Relaxed structures: P-3m1 TiSe2(0001) on Cmcm ZrSi2(010)

6 cells of TiSe2(0001) on 5 of ZrSi2(010), with [11-20] along [001]; the film is strained by +3.3% and −0.1% in the plane and −0.7% along its normal. The learned potential PET-MAD placed the film on the substrate, for up to three pairs of terminations. DFT then relaxed up to 6 Å on each side of the interface, with the rest of the substrate held and the rest of the film rigid, and the same atoms of each slab alone.

The interface (24 Se, 40 Si, 12 Ti and 20 Zr atoms), relaxed in r2SCAN+rVV10:
96
Lattice="3.6636 0 0 0 18.4102 0 0 0 38.4" pbc="T T F"
Si 2.749 0.001 7.264
Si 0.911 1.836 7.263
Si 2.749 3.683 7.264
Si 0.911 5.518 7.263
Si 2.749 7.365 7.264
Si 0.911 9.2 7.263
Si 2.749 11.047 7.264
Si 0.911 12.882 7.263
Si 2.749 14.729 7.264
Si 0.911 16.564 7.263
Zr 2.746 1.838 9.437
Zr 2.746 5.52 9.437
Zr 2.746 9.202 9.437
Zr 2.746 12.884 9.437
Zr 2.746 16.566 9.437
Si 0.915 3.68 10.179
Si 0.915 7.362 10.179
Si 0.915 11.044 10.179
Si 0.915 14.726 10.179
Si 0.915 18.408 10.179
Si 2.748 0 11.737
Si 2.748 3.682 11.737
Si 2.748 7.364 11.737
Si 2.748 11.046 11.737
Si 2.748 14.728 11.737
Zr 0.916 1.841 12.532
Zr 0.916 5.523 12.532
Zr 0.916 9.205 12.532
Zr 0.916 12.887 12.532
Zr 0.916 16.569 12.532
Si 0.916 0 14.669
Si 2.748 1.841 14.671
Si 0.916 3.682 14.669
Si 2.748 5.523 14.671
Si 0.916 7.364 14.669
Si 2.748 9.205 14.671
Si 0.916 11.046 14.669
Si 2.748 12.887 14.671
Si 0.916 14.728 14.669
Si 2.748 16.569 14.671
Zr 2.748 0.004 16.792
Zr 2.748 3.717 16.842
Zr 2.748 7.328 16.834
Zr 2.748 11.046 16.782
Zr 2.748 14.727 16.793
Si 0.916 9.184 17.53
Si 0.916 1.866 17.576
Si 0.916 12.908 17.635
Si 0.916 16.549 17.643
Si 0.916 5.53 17.88
Si 2.748 1.847 19.134
Si 2.748 9.211 19.083
Si 2.748 12.901 19.177
Si 2.748 16.539 19.217
Si 2.748 5.553 19.41
Zr 0.916 11.041 19.702
Zr 0.916 18.405 19.697
Zr 0.916 14.698 19.999
Zr 0.916 3.608 20.13
Zr 0.916 7.489 20.112
Se 2.748 2.752 22.24
Se 2.748 8.645 22.165
Se 0.917 11.805 22.238
Se 2.748 14.964 22.183
Se 0.916 5.635 22.261
Se 0.917 17.978 22.327
Ti 0.917 1.673 23.784
Ti 0.916 7.745 23.81
Ti 2.749 10.721 23.758
Ti 0.917 13.816 23.756
Ti 2.748 4.779 23.918
Ti 2.749 17.013 23.887
Se 2.749 12.847 25.216
Se 2.749 0.692 25.279
Se 0.917 3.718 25.309
Se 2.748 6.8 25.338
Se 0.917 9.804 25.264
Se 0.917 15.928 25.25
Se 2.749 2.733 28.29
Se 0.917 5.802 28.29
Se 2.749 8.87 28.29
Se 0.917 11.938 28.29
Se 2.749 15.007 28.29
Se 0.917 18.075 28.29
Ti 0.913 1.714 29.791
Ti 2.744 4.783 29.791
Ti 0.913 7.851 29.791
Ti 2.744 10.919 29.791
Ti 0.913 13.988 29.791
Ti 2.744 17.056 29.791
Se 2.748 0.715 31.285
Se 0.916 3.783 31.285
Se 2.748 6.852 31.285
Se 0.916 9.92 31.285
Se 2.748 12.988 31.285
Se 0.916 16.057 31.285

The strained slab of P-3m1 TiSe2(0001) alone (24 Se and 12 Ti atoms), relaxed in r2SCAN+rVV10:
36
Lattice="3.6636 0 0 0 18.4102 0 0 0 22.4" pbc="T T F"
Se 2.752 2.637 6.615
Se 0.921 5.706 6.616
Se 2.752 8.773 6.616
Se 0.92 11.842 6.616
Se 2.752 14.909 6.615
Se 0.921 17.979 6.614
Ti 0.92 1.63 8.116
Ti 2.75 4.698 8.114
Ti 0.921 7.768 8.117
Ti 2.752 10.835 8.114
Ti 0.921 13.904 8.118
Ti 2.751 16.97 8.111
Se 2.752 0.623 9.61
Se 0.92 3.692 9.61
Se 2.752 6.76 9.611
Se 0.92 9.829 9.611
Se 2.752 12.898 9.611
Se 0.92 15.966 9.609
Se 2.755 2.694 12.671
Se 0.923 5.762 12.671
Se 2.755 8.831 12.671
Se 0.923 11.899 12.671
Se 2.755 14.967 12.671
Se 0.923 18.036 12.671
Ti 0.918 1.675 14.172
Ti 2.75 4.743 14.172
Ti 0.918 7.811 14.172
Ti 2.75 10.88 14.172
Ti 0.918 13.948 14.172
Ti 2.75 17.016 14.172
Se 2.754 0.675 15.666
Se 0.922 3.744 15.666
Se 2.754 6.812 15.666
Se 0.922 9.88 15.666
Se 2.754 12.949 15.666
Se 0.922 16.017 15.666

The interface (24 Se, 40 Si, 12 Ti and 20 Zr atoms), relaxed in r2SCAN+rVV10:
96
Lattice="3.6636 0 0 0 18.4102 0 0 0 38.4" pbc="T T F"
Si 2.745 1.839 7.128
Si 2.745 5.521 7.128
Si 2.745 9.203 7.128
Si 2.745 12.885 7.128
Si 2.745 16.567 7.128
Zr 0.913 -0.001 7.717
Zr 0.913 3.681 7.717
Zr 0.913 7.363 7.717
Zr 0.913 11.045 7.717
Zr 0.913 14.727 7.717
Si 2.746 0.001 9.834
Si 0.916 1.842 9.831
Si 2.746 3.683 9.834
Si 0.916 5.524 9.831
Si 2.746 7.365 9.834
Si 0.916 9.206 9.831
Si 2.746 11.047 9.834
Si 0.916 12.888 9.831
Si 2.746 14.729 9.834
Si 0.916 16.57 9.831
Zr 2.748 1.841 11.982
Zr 2.748 5.523 11.982
Zr 2.748 9.205 11.982
Zr 2.748 12.887 11.982
Zr 2.748 16.569 11.982
Si 0.916 0 12.777
Si 0.916 3.682 12.777
Si 0.916 7.364 12.777
Si 0.916 11.046 12.777
Si 0.916 14.728 12.777
Si 2.748 0 14.318
Si 2.748 3.682 14.318
Si 2.748 7.364 14.318
Si 2.748 11.046 14.318
Si 2.748 14.728 14.318
Zr 0.916 1.841 15.113
Zr 0.916 5.523 15.113
Zr 0.916 9.205 15.113
Zr 0.916 12.887 15.113
Zr 0.916 16.569 15.113
Si 2.748 1.842 17.254
Si 0.916 3.689 17.278
Si 2.748 5.52 17.312
Si 0.916 7.354 17.284
Si 2.748 9.198 17.257
Si 0.916 11.045 17.254
Si 2.748 12.899 17.3
Si 0.916 14.733 17.319
Si 2.748 16.56 17.292
Si 0.916 18.407 17.251
Zr 2.748 18.379 19.337
Zr 2.748 3.658 19.426
Zr 2.748 7.369 19.441
Zr 2.748 11.071 19.351
Zr 2.748 14.746 19.521
Si 0.916 1.81 19.674
Si 0.916 9.215 19.656
Si 0.916 12.87 20.047
Si 0.916 5.512 20.226
Si 0.916 16.616 20.162
Se 2.748 2.59 22.31
Se 0.918 11.72 22.296
Se 2.749 8.45 22.355
Se 2.749 14.713 22.392
Se 0.917 17.694 22.398
Se 0.917 5.524 22.605
Ti 0.914 1.506 23.842
Ti 2.749 10.616 23.806
Ti 0.922 7.622 24.037
Ti 0.917 13.697 23.963
Ti 2.748 16.701 24.004
Ti 2.749 4.48 24.082
Se 2.748 0.474 25.281
Se 0.918 9.737 25.339
Se 2.749 12.671 25.365
Se 0.917 3.446 25.48
Se 2.75 6.609 25.497
Se 0.917 15.767 25.459
Se 2.75 2.513 28.426
Se 0.919 5.582 28.426
Se 2.75 8.65 28.426
Se 0.919 11.718 28.426
Se 2.75 14.787 28.426
Se 0.919 17.855 28.426
Ti 0.914 1.494 29.927
Ti 2.746 4.562 29.927
Ti 0.914 7.631 29.927
Ti 2.746 10.699 29.927
Ti 0.914 13.767 29.927
Ti 2.746 16.836 29.927
Se 2.75 0.495 31.42
Se 0.918 3.563 31.42
Se 2.75 6.631 31.42
Se 0.918 9.7 31.42
Se 2.75 12.768 31.42
Se 0.918 15.836 31.42
